Relaxed surfaces of HfO2 (C2/m)

Miller indices refer to the conventional cell with roughly a = 13.0 Å, b = 4.0 Å, c = 7.0 Å, beta = 107.0°. A slab's termination, or an adsorbate's site, needn't be the most stable one. Unless it was free, the lattice is the bulk crystal's, which may come from another functional.

A (001) slab (8 Hf and 16 O atoms), relaxed in r2SCAN:
24
Lattice="3.9629 0 0 -1.9815 6.5662 0 0 0 26.7299" pbc="T T F"
O 0 0.002 7.545
O 1.981 2.43 7.814
O 0 4.106 7.764
Hf 0 1.894 8.118
Hf 1.981 4.66 8.099
O 0 1.739 10.045
O 1.981 4.804 10.006
Hf 0 1.951 11.956
O 0 4.08 12.008
Hf 1.981 4.646 11.952
O 1.981 2.406 12.391
O 0 0.001 12.535
O 1.981 4.503 14.195
O 0 2.098 14.339
O 1.981 0.424 14.722
Hf 1.981 2.554 14.774
Hf 1.981 6.425 14.778
O 1.981 2.766 16.685
O 1.981 6.267 16.724
Hf 1.981 2.611 18.612
Hf 1.981 6.41 18.63
O 0 2.075 18.916
O 1.981 0.398 18.966
O 1.981 4.503 19.185
